Relaxed crystal structures

LaO(O3) (Pcca), relaxed in r2SCAN:
{"group": "Pcca", "cell": {"a": 5.791, "b": 8.508, "c": 5.804}, "sites": [["La", "4c", 0, 0.8551, 0.25], ["O", "4d", 0.25, 0, 0.0099], ["O", "4c", 0, 0.4081, 0.25], ["O", "8f", 0.1362, 0.3209, 0.3855]]}

La3O3(O2)2 (Cm), relaxed in r2SCAN:
{"group": "Cm", "cell": {"a": 6.813, "b": 4.079, "c": 11.572, "beta": 86.42}, "sites": [["La", "2a", 0.258, 0, 0.1483], ["La", "2a", 0.5685, 0, 0.416], ["La", "2a", 0.7661, 0, 0.8395], ["O", "2a", 0.9213, 0, 0.0411], ["O", "2a", 0.0995, 0, 0.9611], ["O", "2a", 0.5917, 0, 0.2092], ["O", "2a", 0.2323, 0, 0.3683], ["O", "2a", 0.8988, 0, 0.5338], ["O", "2a", 0.7421, 0, 0.6079], ["O", "2a", 0.4289, 0, 0.8015]]}

La4O4(O2)3 (C2/m), relaxed in r2SCAN:
{"group": "C2/m", "cell": {"a": 6.731, "b": 4.039, "c": 17.296, "beta": 85.29}, "sites": [["La", "4i", 0.1504, 0, 0.0906], ["La", "4i", 0.6249, 0, 0.2998], ["O", "4i", 0.8178, 0, 0.0538], ["O", "4i", 0.4811, 0, 0.1689], ["O", "4i", 0.2972, 0, 0.222], ["O", "4i", 0.9584, 0, 0.3334], ["O", "4i", 0.5729, 0, 0.4773]]}

La3O3(O2)2 (C2/m), relaxed in r2SCAN:
{"group": "C2/m", "cell": {"a": 6.756, "b": 4.065, "c": 23.881, "beta": 88.77}, "sites": [["La", "4i", 0.256, 0, 0.0754], ["La", "4i", 0.5856, 0, 0.2054], ["La", "4i", 0.0942, 0, 0.3557], ["O", "4i", 0.9151, 0, 0.0201], ["O", "4i", 0.5953, 0, 0.1017], ["O", "4i", 0.2471, 0, 0.1791], ["O", "4i", 0.9293, 0, 0.2616], ["O", "4i", 0.7542, 0, 0.2999], ["O", "4i", 0.4331, 0, 0.3794], ["O", "4i", 0.0689, 0, 0.4835]]}

La4O4(O2)3 (C2/m), no spin, relaxed in r2SCAN:
{"group": "C2/m", "cell": {"a": 6.87, "b": 4.289, "c": 13.769, "beta": 97.81}, "sites": [["La", "4i", 0.1991, 0, 0.1094], ["La", "4i", 0.7712, 0, 0.3695], ["O", "4i", 0.8447, 0, 0.0665], ["O", "4i", 0.5718, 0, 0.2011], ["O", "4i", 0.4267, 0, 0.2719], ["O", "4i", 0.1272, 0, 0.4003], ["O", "4i", 0.3246, 0, 0.456]]}

La2O2(O2) (C2/m), relaxed in PBEsol:
{"group": "C2/m", "cell": {"a": 5.771, "b": 5.467, "c": 6.003, "beta": 83.24}, "sites": [["La", "4i", 0.2639, 0, 0.2868], ["O", "4g", 0, 0.1367, 0], ["O", "4h", 0, 0.2512, 0.5]]}

LaO(O2) (P-4m2), relaxed in r2SCAN:
{"group": "P-4m2", "cell": {"a": 4.12, "c": 6.737}, "sites": [["La", "2g", 0, 0.5, 0.1832], ["O", "1a", 0, 0, 0], ["O", "1b", 0.5, 0.5, 0], ["O", "4j", 0.3385, 0, 0.3544]]}

La3O3(O2)2 (C2/m), relaxed in r2SCAN:
{"group": "C2/m", "cell": {"a": 6.884, "b": 4.112, "c": 21.786, "beta": 82.47}, "sites": [["La", "4i", 0.1404, 0, 0.0706], ["La", "4i", 0.6013, 0, 0.235], ["La", "4i", 0.8767, 0, 0.3769], ["O", "4i", 0.8117, 0, 0.0424], ["O", "4i", 0.4614, 0, 0.1304], ["O", "4i", 0.2794, 0, 0.1751], ["O", "4i", 0.9288, 0, 0.2647], ["O", "4i", 0.5561, 0, 0.3453], ["O", "4i", 0.1905, 0, 0.4304], ["O", "4i", 0.3504, 0, 0.4586]]}

La3O3(O2)2 (P21/m), relaxed in r2SCAN:
{"group": "P2_1/m", "cell": {"a": 6.892, "b": 4.134, "c": 21.013, "beta": 85.06}, "sites": [["La", "2e", 0.9006, 0.75, 0.0726], ["La", "2e", 0.4005, 0.25, 0.0726], ["La", "2e", 0.3861, 0.75, 0.2414], ["La", "2e", 0.8854, 0.25, 0.2415], ["La", "2e", 0.6853, 0.75, 0.3876], ["La", "2e", 0.1836, 0.25, 0.3865], ["O", "2e", 0.5676, 0.75, 0.0438], ["O", "2e", 0.0675, 0.25, 0.0438], ["O", "2e", 0.231, 0.75, 0.134], ["O", "2e", 0.7309, 0.25, 0.1341], ["O", "2e", 0.055, 0.75, 0.1799], ["O", "2e", 0.5549, 0.25, 0.18], ["O", "2e", 0.7186, 0.75, 0.271], ["O", "2e", 0.2181, 0.25, 0.2708], ["O", "2e", 0.3548, 0.75, 0.3567], ["O", "2e", 0.8551, 0.25, 0.357], ["O", "2e", 0.4984, 0.25, 0.4471], ["O", "2e", 0.638, 0.25, 0.4859], ["O", "2e", 1.019, 0.75, 0.4429], ["O", "2e", 0.8677, 0.75, 0.4867]]}

La3O2(O2)3 (Cm), relaxed in r2SCAN:
{"group": "Cm", "cell": {"a": 6.925, "b": 4.241, "c": 10.803, "beta": 81.73}, "sites": [["La", "2a", 0.2289, 0, 0.1585], ["La", "2a", 0.4957, 0, 0.4431], ["La", "2a", 0.7957, 0, 0.8269], ["O", "2a", 0.0897, 0, 0.9503], ["O", "2a", 0.9057, 0, 0.0394], ["O", "2a", 0.5561, 0, 0.216], ["O", "2a", 0.1793, 0, 0.3765], ["O", "2a", 0.818, 0, 0.5385], ["O", "2a", 0.9869, 0, 0.5864], ["O", "2a", 0.4617, 0, 0.7885], ["O", "2a", 0.3042, 0, 0.7118]]}

La7O6(O2)5 (C2/m), relaxed in r2SCAN:
{"group": "C2/m", "cell": {"a": 6.853, "b": 4.17, "c": 48.148, "beta": 90.67}, "sites": [["La", "4i", 0.1725, 0, 0.0315], ["La", "4i", 0.7082, 0, 0.1049], ["La", "4i", 0.0463, 0, 0.1686], ["La", "4i", 0.4376, 0, 0.2577], ["La", "4i", 0.9483, 0, 0.3322], ["La", "4i", 0.2928, 0, 0.3952], ["La", "4i", 0.8276, 0, 0.4685], ["O", "4i", 0.8295, 0, 0.019], ["O", "4i", 0.5206, 0, 0.058], ["O", "4i", 0.3589, 0, 0.0783], ["O", "4i", 0.0505, 0, 0.1181], ["O", "4i", 0.7121, 0, 0.154], ["O", "4i", 0.39, 0, 0.1913], ["O", "4i", 0.5698, 0, 0.2024], ["O", "4i", 0.9146, 0, 0.2318], ["O", "4i", 0.0958, 0, 0.2481], ["O", "4i", 0.7633, 0, 0.2857], ["O", "4i", 0.5992, 0, 0.3055], ["O", "4i", 0.2908, 0, 0.3447], ["O", "4i", 0.95, 0, 0.3827], ["O", "4i", 0.6416, 0, 0.4218], ["O", "4i", 0.4789, 0, 0.4419], ["O", "4i", 0.1705, 0, 0.481]]}
